Relaxed structures from a DFT study of these cases:
- bulk tetragonal (P4mm) BaTiO3; at -2% biaxial strain in its (001) plane
- bulk fcc Pt; stress-free
- a shorted capacitor of tetragonal (P4mm) BaTiO3 (001) between Pt(001) electrodes; 17 cation planes thick, ending in BaO, at -2% biaxial strain, fcc Pt strained to fit the film, abrupt single-domain model

They can include metastable forms, forms that only their symmetry keeps from distorting, and reference structures, such as a clean host or a free molecule. Many lattices were held, and may come from another functional. Learned potentials proposed many of the starting structures, and made any amorphous part.

The film's bulk crystal (BaTiO3), relaxed in r2SCAN+rVV10 with the lattice of its (001) plane held:
{"group": "P4mm", "cell": {"a": 3.886, "c": 4.187}, "sites": [["Ba", "1a", 0, 0, 0.0064], ["O", "1b", 0.5, 0.5, 0.9604], ["O", "2c", 0, 0.5, 0.4786], ["Ti", "1b", 0.5, 0.5, 0.5259]]}

A periodic stack of film and electrode (9 Ba, 25 O, 10 Pt and 8 Ti atoms), relaxed in r2SCAN+rVV10 with its third lattice vector free:
52
Lattice="3.8859 0 0 0 3.8859 0 0 0 47.5948" pbc="T T T"
O 1.943 0 1.944
O 0 1.943 1.944
Ti 1.943 1.943 2.159
O 1.943 1.943 3.962
Ba 0 0 4.172
O 1.943 0 6.144
O 0 1.943 6.144
Ti 1.943 1.943 6.358
O 1.943 1.943 8.167
Ba 0 0 8.38
O 1.943 0 10.347
O 0 1.943 10.347
Ti 1.943 1.943 10.558
O 1.943 1.943 12.368
Ba 0 0 12.585
O 1.943 0 14.554
O 0 1.943 14.554
Ti 1.943 1.943 14.766
O 1.943 1.943 16.577
Ba 0 0 16.792
O 1.943 0 18.761
O 0 1.943 18.761
Ti 1.943 1.943 18.974
O 1.943 1.943 20.784
Ba 0 0 20.998
O 1.943 0 22.965
O 0 1.943 22.965
Ti 1.943 1.943 23.177
O 1.943 1.943 24.987
Ba 0 0 25.204
O 1.943 0 27.174
O 0 1.943 27.174
Ti 1.943 1.943 27.386
O 1.943 1.943 29.195
Ba 0 0 29.421
O 1.943 0 31.405
O 0 1.943 31.405
Ti 1.943 1.943 31.605
O 1.943 1.943 33.396
Ba 0 0 33.678
Pt 0 0 36.806
Pt 1.943 1.943 36.789
Pt 1.943 0 38.772
Pt 0 1.943 38.772
Pt 0 0 40.806
Pt 1.943 1.943 40.752
Pt 1.943 0 42.787
Pt 0 1.943 42.787
Pt 0 0 44.614
Pt 1.943 1.943 45.049
O 1.943 1.943 47.11
Ba 0 0 47.566
